Relaxed structures: amorphous Ge5Se55S40

A learned potential made each cell by melting and quenching, and DFT then relaxed it at 0 K.

A cell of the glass, with its volume free (5 Ge, 40 S and 55 Se atoms), relaxed in r2SCAN+rVV10:
100
Lattice="14.207 0 0 0 14.207 0 0 0 14.207" pbc="T T T"
S 10.998 3.643 0.322
Se 11.976 7.1 0.305
S 0.581 10.571 0.43
S 4.273 7.745 0.668
S 7.619 12.952 0.745
Se 10.268 5.664 1.049
Se 6.453 11.105 1.034
Se 0.678 5.398 1.276
S 8.616 8.302 1.324
Se 2.037 3.572 1.508
Se 8.357 2.061 1.871
Se 12.875 12.991 2.28
Se 4.049 4.504 2.443
S 3.377 10.622 2.432
Se 3.206 8.391 2.506
S 4.5 0.651 2.637
Se 11.225 0.326 2.828
S 9.879 8.974 2.788
Se 7.603 4.063 3.011
S 5.226 11.236 2.968
Se 12.357 2.39 3.074
Se 2.505 14.064 3.236
Se 13.917 5.22 3.527
Se 12.24 6.871 3.603
Ge 4.509 2.602 3.772
S 6.589 6.764 4.083
Se 0.18 10.031 4.056
Se 7.659 13.517 4.088
Se 8.699 9.99 4.351
Se 9.552 12.212 4.38
Se 13.768 12.241 4.381
S 6.632 2.884 4.58
Se 12.847 8.558 5.134
S 8.205 6.642 5.198
Se 13.005 1.854 5.314
S 2.944 2.418 5.393
Se 2.788 0.214 5.52
S 4.985 9.129 5.592
S 1.759 7.396 6.023
Se 4.938 5.345 6.116
S 3.767 10.696 6.142
Se 13.186 3.936 6.32
Se 6.854 13.194 6.328
Ge 3.916 7.448 6.636
S 11.18 4.863 6.656
S 5.976 0.756 7.17
Se 7.562 6.743 7.342
Se 8.469 10.167 7.525
Se 10.531 0.406 7.553
S 0.348 11.047 7.662
Se 0.873 6.415 7.774
S 3.916 4.47 7.939
S 14.179 0.295 8.096
Se 7.347 2.287 8.14
Se 9.381 8.094 8.059
Se 3.811 10.829 8.324
Se 11.007 12.385 8.592
Se 13.548 8.028 8.728
Se 11.147 5.316 8.82
Ge 13.363 12.558 8.88
Se 4.259 7.702 9.006
S 5.788 11.682 8.983
S 0.79 9.651 9.078
Ge 9.041 1.026 9.272
S 7.077 10.182 9.302
Se 12.969 1.614 9.415
S 4.713 5.527 9.451
S 4.036 1.096 9.804
Se 9.249 4.432 9.889
Se 11.368 9.953 10.129
Se 2.612 13.747 10.431
Se 8.686 13.244 10.571
S 9.853 2.517 10.792
Se 0.357 2.555 10.869
S 14.01 12.474 10.993
Se 3.831 2.811 11.155
S 0.936 6.112 11.205
S 6.77 7.423 11.369
S 3.522 12.142 11.7
Se 6.579 13.474 11.652
Ge 12.59 10.94 11.816
Se 13.183 5.229 11.86
Se 6.092 2.861 11.995
S 11.802 6.875 12.309
S 6.118 9.104 12.274
Se 7.94 10.413 12.558
Se 2.511 5.785 12.676
Se 11.315 14.103 12.684
Se 0.561 1.149 12.765
Se 14.094 9.384 12.887
Se 7.553 6.077 12.976
S 3.146 7.926 13.212
S 11.409 12.041 13.431
Se 5.865 4.563 13.591
Se 9.442 8.945 13.551
S 6.727 0.107 13.696
S 3.225 12.557 13.674
S 12.821 1.127 13.768
S 1.207 12.427 14.097
S 9.179 2.82 14.184

A cell of the glass, with its volume free (5 Ge, 40 S and 55 Se atoms), relaxed in r2SCAN+rVV10:
100
Lattice="14.3048 0 0 0 14.3048 0 0 0 14.3048" pbc="T T T"
S 11.797 3.057 0.005
S 6.134 6.977 0.141
Se 12.6 12.093 0.079
Se 4.457 3.907 0.223
S 8.59 9.757 0.335
S 8.427 11.745 0.285
Se 0.929 0.595 0.555
Ge 12.882 0.091 0.672
Se 10.745 9.199 0.87
Se 1.698 8.365 0.985
Se 7.352 2.62 1.075
S 10.77 5.936 1.588
Se 2.62 6.324 1.586
S 4.884 10.058 1.742
Se 13.859 8.197 1.961
Se 4.281 12.11 2.156
S 7.653 12.261 2.192
Se 1.87 11.867 2.329
Se 7.664 4.515 2.432
S 10.538 7.835 2.53
S 1.456 13.986 2.52
S 6.932 1.071 2.609
S 8.512 14.046 2.638
Se 12.028 0.877 2.749
S 9.848 4.675 2.844
Se 2.445 2.937 3.005
Se 5.373 9.067 3.657
S 10.898 11.885 3.725
Se 13.902 9.565 3.864
Se 12.561 13.277 4.021
S 0.595 3.025 4.241
Se 3.652 7.59 4.301
Se 4.208 2.656 4.514
S 0.496 5.011 4.772
S 4.283 0.487 5.008
S 8.64 9.973 5.242
S 11.218 3.023 5.456
S 0.121 8.335 5.617
Ge 9.588 12 5.559
S 2.951 10.925 5.661
Se 7.974 13.746 5.717
S 10.666 6.877 5.884
Ge 2.308 8.772 5.915
S 9.354 3.655 6.108
S 1.851 5.219 6.25
Se 0.972 14.195 6.263
S 5.503 6.004 6.516
S 12.002 1.634 6.68
Ge 9.824 8.778 6.708
Se 3.265 0.224 6.919
S 5.761 9.662 7.014
S 11.66 9.948 7.234
S 4.268 11.012 7.265
Se 9.827 5.397 7.374
Se 0.385 12.33 7.469
Se 10.828 11.97 7.567
S 6.333 4.561 7.708
S 12.994 4.842 7.852
Ge 4.985 7.72 7.985
Se 7.314 13.577 8.025
Se 4.855 3.011 8.11
Se 0.65 5.641 8.203
Se 2.647 8.09 8.195
Se 8.39 8.063 8.501
Se 12.712 2.75 8.553
S 7.766 1.172 8.931
Se 13.746 13.865 9.165
S 8.079 10.114 9.367
S 1.847 2.469 9.569
Se 9.765 1.119 10.023
Se 9.959 3.462 10.022
Se 3.691 3.721 10.103
Se 5.901 7.071 10.062
Se 2.502 10.739 10.136
Se 11.009 7.194 10.643
Se 12.566 12.795 10.79
Se 7.93 4.242 10.944
Se 2.488 13.043 10.883
Se 10.967 9.565 11.017
S 1.026 1.962 11.297
S 8.805 9.889 11.251
Se 4.079 6.591 11.539
S 6.757 12.871 11.46
Se 0.079 6.977 11.618
Se 13.96 3.773 11.658
Se 5.511 1.727 11.919
S 2.02 9.678 11.96
Se 14.152 9.348 12.12
S 12.334 6.516 12.26
Se 5.428 11.524 12.587
Se 14.143 12.386 12.632
Se 7.224 0.306 12.703
Se 3.49 12.765 12.996
S 8.406 4.712 13.077
Se 4.724 8.116 13.206
S 11.769 1.244 13.389
Se 8.079 6.86 13.357
Se 4.024 1.744 13.752
Se 2.498 5.117 13.81
Se 13.896 3.843 13.977

A cell of the glass, with its volume free (5 Ge, 40 S and 55 Se atoms), relaxed in r2SCAN+rVV10:
100
Lattice="14.4017 0 0 0 14.4017 0 0 0 14.4017" pbc="T T T"
S 3.602 8.035 0.111
S 4.536 2.598 0.152
Se 12.404 7.792 0.334
Ge 5.754 8.627 0.26
S 4.607 4.572 0.777
Se 14.155 4.507 1.072
Ge 12.503 11.316 1.085
Se 1.208 1.498 1.171
Se 1.756 13.711 1.31
Se 4.191 13.594 1.415
Se 12.874 13.618 1.54
Se 10.063 1.772 1.798
Se 1.361 5.852 2.139
Se 10.532 10.348 2.076
S 14.287 10.461 2.144
S 6.687 8.121 2.233
S 12.667 7.26 2.471
Se 3.316 4.638 2.569
S 12.072 2.054 2.728
Se 12.473 4.206 2.767
S 4.559 0.806 2.873
Se 3.286 9.639 2.905
S 1.163 2.155 3.477
Ge 13.128 9.181 3.546
Se 8.757 1.098 3.601
Ge 5.564 9.482 3.619
S 6.741 11.417 3.621
S 6.696 5.116 3.677
Se 8.922 5.155 3.66
Se 3.096 11.752 4.012
Se 9.862 13.399 3.982
S 11.274 10.263 4.176
Se 6.008 3.245 4.566
S 3.978 0.344 4.729
Se 1.619 0.501 4.667
S 9.329 7.042 4.712
S 14.308 8.663 5.398
S 6.511 12.16 5.519
Se 4.953 8.69 5.766
S 0.02 12.01 5.836
S 13.265 2.632 5.929
Se 12.687 5.884 6.035
Se 2.278 11.509 6.143
Se 12.484 0.637 6.181
Se 2.891 5.96 6.163
S 9.716 13.352 6.159
Se 11.447 3.911 6.306
Se 8.369 11.607 6.568
S 5.488 3.444 6.713
S 9.342 6.718 6.74
S 1.326 4.581 6.821
Se 12.833 9.122 6.921
Se 6.708 8.882 7.309
S 7.392 6.785 7.412
S 13.503 11.347 7.429
S 14.231 5.733 7.629
Se 7.05 2.337 7.809
Se 3.514 0.73 8.23
Se 4.031 6.253 8.267
S 12.372 0.523 8.392
S 1.401 1.035 8.85
Se 10.433 1.52 8.777
Se 2.395 9.297 8.933
Se 4.052 12.96 8.909
S 8.105 3.909 8.97
Se 9.819 9.087 9.065
S 2.515 7.083 9.529
Se 9.13 14.172 9.634
Se 1.364 2.81 10.144
Se 12.336 4.52 10.227
Se 9.512 7.068 10.242
S 6.869 4.357 10.516
S 9.798 10.745 10.493
Se 1.071 10.151 10.622
Se 7.675 11.289 10.89
S 4.77 13.098 10.999
Se 11.668 6.558 11.09
S 11.309 2.988 11.556
S 10.147 14.072 11.613
Se 7.258 2.694 11.96
Se 0.304 6.454 12.272
Se 2.962 12.954 12.253
Se 1.506 2.132 12.376
Se 2.503 10.672 12.434
Se 3.953 2.4 12.471
S 3.686 7.18 12.605
Se 2.366 5.428 12.81
S 13.519 13.078 12.774
Se 7.047 7.578 12.97
Se 12.497 11.115 13.102
Se 8.611 14.334 13.18
Ge 7.804 10.92 13.265
Se 11.431 3.681 13.619
Se 8.925 8.858 13.639
Se 9.542 5.103 13.687
S 14.335 8.068 13.722
S 12.411 14.345 13.883
Se 7.675 3.751 14.026
S 5.773 10.827 14.21
S 8.932 12.522 14.38

A cell of the glass, with its volume free (5 Ge, 40 S and 55 Se atoms), relaxed in r2SCAN+rVV10:
100
Lattice="14.4096 0 0 0 14.4096 0 0 0 14.4096" pbc="T T T"
S 12.675 4.935 0.036
S 6.159 5.603 0.033
Se 2.2 5.534 0.212
S 12.124 14.164 0.263
S 1.013 14.326 0.35
S 11.435 10.989 0.411
Se 1.683 10.731 0.599
Ge 12.648 1.886 0.746
Ge 9.237 11.383 0.701
Se 6.603 13.348 0.743
Se 0.649 2.028 0.935
S 8.809 13.584 0.883
S 11.265 5.542 1.396
Se 13.825 13.273 1.403
S 8.655 3.013 1.46
Se 7.801 8.254 1.846
S 5.604 8.523 1.82
Se 13.85 7.955 1.864
Se 8.545 10.287 2.71
S 11.871 2.16 2.823
S 1.275 10.722 2.81
Se 7.597 1.649 2.852
Se 4.193 3.201 2.937
Se 4.765 6.849 2.995
S 1 7.012 3.112
Se 3.191 1.093 3.261
Ge 11.589 4.336 3.274
Se 0.577 4.857 3.401
Se 12.059 8.171 3.424
S 2.322 12.304 3.6
Se 1.034 1.523 4.089
Se 6.195 3.058 4.126
S 5.461 11.327 4.096
Se 9.412 4.757 4.165
Se 6.576 13.233 4.325
Se 12.23 10.206 4.489
Se 13.191 4.889 4.943
S 3.656 11.63 4.998
Se 4.63 7.295 5.257
Se 12.434 13.41 5.558
Se 2.448 8.19 5.752
S 9.795 7.601 5.887
S 7.938 12.87 5.995
S 10.002 5.54 6.121
Se 0.936 1.144 6.421
Se 13.696 9.902 6.368
Se 0.141 13.341 6.575
Se 10.844 1.816 6.765
Se 8.417 2.061 6.753
S 2.593 4.307 6.775
S 4.582 4.056 6.863
Se 4.892 1.807 7.062
S 11.088 14.041 7.153
Se 13.217 7.864 7.397
S 3.171 9.418 7.432
Ge 10.89 8.157 7.803
S 7.988 3.798 7.946
Se 7.903 9.33 7.913
Se 10.069 10.369 7.946
Se 6.994 13.557 7.88
S 5.639 11.91 8.414
Se 3.4 1.184 8.691
S 3.889 8.097 8.815
Se 2.019 4.182 8.978
Se 11.001 3.729 9.116
S 13.199 3.308 9.259
S 1.027 6.113 9.362
S 9.849 6.856 9.403
Se 13.57 1.176 9.475
Se 6.757 10.424 9.607
Se 5.874 5.354 9.835
Se 7.044 3.351 9.999
Se 2.689 11.596 9.967
S 9.992 14.042 10.093
Se 0.371 11.746 10.197
Se 2.381 7.588 10.326
S 11.124 5.64 10.395
S 4.228 1.689 10.787
Se 11.712 13.184 11.136
Se 6.953 6.869 11.298
Se 13.106 8.406 11.406
S 6.757 13.723 11.373
Se 8.599 0.485 11.59
S 13.009 0.528 11.558
Se 1.22 3.225 11.835
Se 2.469 1.175 11.933
Se 14.221 10.393 12.039
S 11.07 8.83 12.133
Se 3.346 12.479 12.091
Se 2.926 4.64 12.584
S 4.83 11.001 12.792
S 5.502 6.824 12.96
Ge 6.689 12.234 13.054
S 8.275 10.676 13.204
S 11.884 3.248 13.553
Se 1.273 7.514 13.751
Se 5.899 3.458 13.857
S 7.99 2.778 13.961
Se 11.202 8.836 14.345
S 2.834 9.006 14.325

A cell of the glass, with its volume free (5 Ge, 40 S and 55 Se atoms), relaxed in r2SCAN+rVV10:
100
Lattice="14.3859 0 0 0 14.3859 0 0 0 14.3859" pbc="T T T"
Se 1.651 9.497 0.016
Se 12.745 3.082 0.17
S 3.194 1.508 0.328
Se 13.631 5.196 0.583
Se 10.117 1.083 1.083
S 8.769 9.638 1.146
Se 10.01 13.12 1.062
Se 4.86 8.193 1.245
S 14.175 1.823 1.335
S 6.521 6.708 1.669
S 10.283 5.375 1.849
S 0.915 12.32 2.011
Se 13.108 12.845 1.959
Se 3.066 2.464 2.321
Se 3.976 12.214 2.358
Se 11.097 7.325 2.551
Se 13.152 0.632 2.874
Se 6.612 2.742 2.863
S 0.711 7.101 2.873
S 5.932 11.455 2.862
Se 9.473 8.857 3.175
Se 9.217 12.746 3.238
Se 7.029 13.437 3.175
S 4.787 1.537 3.288
S 10.339 4.114 3.463
Se 6.572 6.718 3.828
Se 12.437 4.273 4.182
Se 1.16 5.206 4.249
Se 0.908 8.758 4.196
Se 4.65 5.373 4.325
Se 3.263 9.099 4.46
Se 3.671 12.989 4.685
Se 7.34 3.279 5.028
Se 1.549 13.472 5.302
Se 8.776 1.506 5.537
Ge 3.594 7.041 5.637
Se 12.054 6.041 5.684
S 11.411 13.742 5.759
S 9.022 11.124 5.889
Se 11.223 11.588 5.884
S 1.531 6.195 6.129
Se 0.451 11.49 6.091
S 2.988 3.069 6.488
Se 8.368 7.624 6.705
S 4.562 1.874 6.805
S 7.753 0.111 6.95
Se 6.593 6.282 7.435
S 4.744 7.471 7.55
Se 1.137 2.393 7.564
Se 4.259 11.022 7.58
S 12.302 1.949 7.788
S 8.27 10.989 7.756
Se 12.281 5.153 7.864
Ge 1.891 10.924 7.902
Se 10.607 3.548 8.042
Se 13.856 8.39 8.025
Se 11.731 14.304 7.977
Se 5.876 3.125 8.143
S 1.667 8.765 8.446
Se 8.981 8.978 8.499
S 4.654 12.998 8.489
S 8.304 0.656 8.821
Se 12.636 10.156 8.799
Ge 1.418 3.272 9.749
S 1.362 12.223 9.657
Se 6.453 1.598 9.758
S 1.763 5.482 9.935
Se 10.207 6.542 10.332
S 3.198 2.182 10.554
S 6.126 10.39 10.629
Ge 4.721 12.181 10.572
Se 8.711 4.471 10.678
S 5.94 6.593 10.856
Se 11.095 12.003 10.878
S 14.102 2.748 11.133
S 12.161 10.138 11.064
Se 2.609 11.182 11.139
S 7.779 11.498 11.129
S 12.721 13.563 11.129
S 13.009 4.488 11.155
Ge 0.394 5.786 11.713
S 9.317 7.884 11.712
S 14.274 7.979 11.655
S 10.77 1.674 11.895
Se 3.852 3.806 11.961
Se 4.35 7.268 12.132
Se 5.449 13.898 12.089
S 8.933 0.896 12.178
Se 7.26 5.284 12.203
S 12.066 0.247 12.708
S 7.823 11.701 13.162
Se 5.405 8.938 13.531
Se 10.572 7.581 13.576
Se 4.823 2.576 13.673
S 5.931 12.442 13.654
Se 1.299 5.059 13.78
Se 13.982 8.549 13.77
Se 8.259 1.669 14.191
Se 1.414 11.838 14.298
S 10.416 9.628 14.382

A cell of the glass, with its volume free (5 Ge, 40 S and 55 Se atoms), relaxed in r2SCAN+rVV10:
100
Lattice="14.3248 0 0 0 14.3248 0 0 0 14.3248" pbc="T T T"
Se 12.386 12.192 0.019
S 9.4 1.125 0.245
S 4.921 4.034 0.336
S 2.913 0.377 0.379
S 6.861 4.646 0.543
Se 9.149 12.301 0.648
Se 5.958 8.706 0.694
Se 1.198 3.076 1.011
Se 3.805 5.722 1.224
Se 9.263 9.971 1.247
Ge 6.892 12.618 1.227
Se 1.274 8.499 1.299
S 2.595 10.197 1.332
S 6.382 0.478 1.438
Se 12.606 10.875 1.95
Se 0.621 5.142 2.014
S 10.269 1.468 2.066
Se 3.161 13.591 2.334
Se 9.744 7.054 2.361
Se 1.56 11.967 2.439
Se 9.911 3.587 2.641
Se 12.782 4.686 2.803
Ge 6.859 5.013 2.802
Se 6.204 11.298 3.074
S 7.705 7.072 3.198
Se 4.552 5.217 3.446
Se 11.545 12.156 3.646
Se 7.983 3.357 4.041
Se 13.068 2.674 4.067
Se 11.294 7.632 4.106
S 1.251 9.199 4.62
Se 4.43 2.423 4.822
Se 7.594 12.183 4.758
Se 6.885 0.048 5.031
S 0.546 2.914 5.284
Se 10.15 9.295 5.276
S 12.956 11.867 5.33
Se 5.815 8.94 5.37
S 14.134 13.494 5.478
S 1.864 6.255 5.614
S 13.971 8.606 5.69
S 14.227 6.446 5.894
Se 4.742 0.034 6.026
Se 4.509 10.738 6.217
Ge 2.509 9.481 6.5
Se 4.066 3.717 6.622
S 9.109 5.788 6.629
Se 12.645 0.408 6.747
Se 11.079 4.791 6.861
S 9.563 1.27 7.003
S 14.261 3.373 7.179
S 6.117 4.484 7.171
S 6.386 7.868 7.201
Ge 9.682 7.902 7.173
Se 2.813 7.259 7.365
S 1.16 10.68 7.873
Se 9.844 12.925 7.972
S 13.97 1.486 8.058
Se 2.44 12.411 8.088
S 7.895 8.883 8.16
Se 5.093 0.874 8.308
Se 11.7 7.74 8.462
Se 7.56 12.852 8.546
S 3.04 1.57 8.635
Se 8.659 2.206 8.707
S 10.437 10.783 8.698
S 11.591 5.541 8.853
Se 5.575 5.418 9.086
Se 10.858 1.933 9.774
Se 3.958 9.452 9.755
Se 3.851 11.699 10.002
Se 8.757 4.98 10.282
Se 2.237 0.482 10.424
S 6.669 4.252 10.627
Se 14.154 12.27 10.629
S 1.963 6.88 10.802
S 13.077 10.332 10.764
Se 10.943 10.8 10.85
Se 7.512 12.65 10.876
S 2.103 8.834 11.06
Se 0.796 3.487 11.721
S 9.085 6.654 11.709
S 2.572 2.199 11.79
S 11.088 2.663 11.797
Se 7.631 0.434 11.888
Se 5.253 6.976 12.124
S 5.551 1.156 12.178
Se 3.243 5.826 12.388
Se 1.1 12.39 12.581
Se 11.063 0.852 13.133
S 4.897 8.931 13.136
S 9.897 5.867 13.435
Se 12.069 5.937 13.402
Se 13.986 2.71 13.649
S 0.029 8.767 13.696
S 5.474 12.158 13.865
Ge 5.024 0.011 14.036
S 14.095 13.504 13.963
S 8.035 8.924 14.145
Se 12.318 8.27 14.176
